Relaxed structures: Hg0.4375Cd0.5625S/GaAs0.125P0.3125Sb0.5625 on Hg0.4375Cd0.5625S(110)

Each layer is strained to the substrate's lattice, and an alloy is one quasirandom cell.

Bulk Hg0.4375Cd0.5625S, strained in its (110) plane (9 Cd, 7 Hg and 16 S atoms), relaxed in r2SCAN+rVV10:
32
Lattice="8.3198 0 0 0 11.766 0 0 0 8.3167" pbc="T T T"
Hg 4.165 0.011 1.033
Hg 8.315 0.013 1.034
S 2.094 4.408 1.027
S 6.219 4.394 1.037
Cd 4.161 5.881 1.036
Hg 8.312 5.871 1.032
S 2.08 10.297 1.039
S 6.241 10.282 1.03
S 4.177 1.473 3.134
S 8.306 1.477 3.133
Hg 2.083 2.947 3.129
Cd 6.241 2.95 3.122
S 0 7.336 3.13
S 4.159 7.325 3.121
Hg 2.083 8.82 3.125
Hg 6.236 8.821 3.13
Cd 4.165 0.001 5.2
Cd 8.316 0.002 5.2
S 2.081 4.429 5.219
S 6.24 4.413 5.197
Cd 4.165 5.877 5.204
Cd 8.316 5.872 5.201
S 2.081 10.322 5.196
S 6.24 10.308 5.216
S 4.16 1.488 7.257
S 8.318 1.49 7.258
Cd 2.08 2.94 7.275
Cd 6.239 2.945 7.27
S 4.177 7.341 7.278
S 8.305 7.353 7.261
Hg 2.084 8.819 7.268
Cd 6.237 8.822 7.272

Bulk GaAs0.125P0.3125Sb0.5625, strained in its (110) plane (2 As, 16 Ga, 5 P and 9 Sb atoms), relaxed in r2SCAN+rVV10:
32
Lattice="8.3198 0 0 0 11.766 0 0 0 8.2288" pbc="T T T"
Ga 0.093 0.141 1.038
Ga 3.976 5.706 1.035
P 2.025 4.312 1.079
Sb 6.27 4.334 1.061
Ga 0.161 5.83 1.135
As 2.041 10.394 1.061
Sb 6.271 10.388 1.074
Ga 4.06 0.02 1.178
Ga 2.064 2.824 2.977
P 0.055 1.45 3.069
P 4.09 1.449 3.066
Ga 6.239 2.664 3.082
As 0.088 7.389 3.056
Sb 4.105 7.37 3.067
Ga 6.363 8.727 3.059
Ga 1.986 8.984 3.13
Ga 3.994 0.019 4.984
Ga 0.029 5.961 5.025
Ga 0.142 0.13 5.13
Sb 2.041 4.334 5.123
Sb 6.296 4.329 5.106
P 2.036 10.41 5.096
Sb 6.259 10.373 5.098
Ga 4.153 5.826 5.152
Ga 2.069 9.097 7.14
P 0.085 1.444 7.22
Sb 4.12 1.459 7.209
Ga 6.427 2.779 7.199
Sb 0.06 7.395 7.217
Sb 4.078 7.382 7.229
Ga 6.225 8.854 7.225
Ga 1.938 2.949 7.343

A superlattice of the two layers (4 As, 18 Cd, 32 Ga, 14 Hg, 10 P, 32 S and 18 Sb atoms), relaxed in r2SCAN:
128
Lattice="8.3198 0 0 0 11.766 0 0 0 33.091" pbc="T T T"
Hg 8.318 0.121 0.726
Hg 0.02 5.907 0.866
S 6.298 4.183 1.028
S 2.03 10.217 0.955
Hg 4.174 11.737 0.956
S 2.02 4.176 1.062
Cd 4.14 5.644 1.063
S 6.302 10.208 1.12
Hg 2.069 8.601 2.992
S 8.297 1.198 3.113
Cd 6.267 2.701 3.141
Hg 6.256 8.562 3.124
S 4.191 1.247 3.213
Hg 2.062 2.638 3.192
S 0.015 7.093 3.179
S 4.153 7.097 3.166
S 2.088 10.065 5.138
S 2.088 4.196 5.235
S 6.243 4.197 5.194
S 6.237 10.06 5.221
Cd 0.001 11.507 5.196
Cd 0.01 5.645 5.258
Cd 4.161 5.662 5.26
Cd 4.163 11.517 5.258
Hg 2.081 8.614 7.241
S 0.003 1.241 7.263
S 4.159 1.251 7.31
Cd 2.078 2.704 7.293
Cd 6.244 2.705 7.253
S 4.171 7.119 7.329
S 8.314 7.123 7.319
Cd 6.242 8.587 7.282
S 6.223 4.166 9.336
S 6.244 10.082 9.335
S 2.089 4.167 9.374
Cd 4.155 5.653 9.402
Hg 8.317 5.655 9.425
S 2.08 10.066 9.368
Hg 0.01 11.576 9.395
Hg 4.153 11.565 9.426
Cd 6.247 2.715 11.4
Hg 6.238 8.631 11.409
S 4.185 1.23 11.547
S 8.3 1.222 11.534
Hg 2.079 2.681 11.45
S 4.164 7.117 11.473
S 8.314 7.123 11.515
Hg 2.08 8.612 11.471
S 2.077 4.2 13.528
S 6.241 4.209 13.455
Cd 4.148 5.655 13.546
S 6.238 10.072 13.532
Cd 0.01 5.658 13.594
S 2.079 10.064 13.58
Cd 0.012 11.517 13.629
Cd 4.146 11.516 13.627
Cd 6.247 2.76 15.542
S 4.066 7.149 15.637
Cd 6.232 8.561 15.598
S 0.069 1.33 15.697
S 4.088 1.333 15.689
Cd 2.067 2.968 15.735
S 0.082 7.158 15.691
Hg 2.08 8.928 15.932
Ga 4.009 5.904 17.622
Sb 6.249 10.48 17.586
P 2.06 4.545 17.719
Sb 6.249 4.512 17.651
Ga 0.138 5.967 17.71
Ga 0.044 0.219 17.776
Ga 4.108 0.2 17.751
As 2.064 10.602 17.858
P 4.101 1.657 19.631
Ga 2.074 3.047 19.585
As 0.081 7.608 19.599
Sb 4.115 7.593 19.643
P 0.051 1.662 19.697
Ga 6.238 2.889 19.696
Ga 6.357 8.963 19.679
Ga 2 9.174 19.859
Ga 4.002 0.224 21.566
Ga 0.024 6.17 21.57
Sb 2.034 4.537 21.742
Sb 6.299 4.534 21.734
Ga 4.153 6.022 21.717
Sb 6.267 10.585 21.732
Ga 0.141 0.35 21.758
P 2.038 10.626 21.773
P 0.085 1.662 23.836
Sb 4.124 1.67 23.789
Ga 6.427 2.994 23.838
Sb 0.064 7.595 23.781
Sb 4.083 7.582 23.81
Ga 2.074 9.3 23.788
Ga 6.232 9.056 23.86
Ga 1.942 3.161 23.964
Ga 0.089 0.355 25.864
P 2.03 4.525 25.923
Sb 6.267 4.547 25.934
Ga 3.978 5.92 25.86
Ga 0.162 6.035 25.929
As 2.036 10.604 25.918
Ga 4.059 0.227 25.98
Sb 6.272 10.588 25.952
Ga 2.069 3.052 27.833
P 0.055 1.674 27.873
P 4.087 1.661 27.863
As 0.091 7.591 27.85
Sb 4.099 7.577 27.903
Ga 6.232 2.874 27.96
Ga 6.362 8.925 27.952
Ga 1.986 9.192 27.981
Ga 4 0.21 29.747
Ga 0.013 6.153 29.804
Ga 0.121 0.334 29.883
P 2.033 10.617 29.943
Sb 2.055 4.56 30
Sb 6.275 4.553 30
Ga 4.16 6.085 30.024
Sb 6.25 10.582 30.002
Sb 4.15 1.631 31.947
P 0.032 1.665 31.908
Sb 8.314 7.654 31.927
Ga 2.094 9.201 31.941
Ga 1.949 3.032 32.146
Ga 6.393 3.01 32.113
Sb 4.113 7.562 32.153
Ga 6.186 9.108 32.191
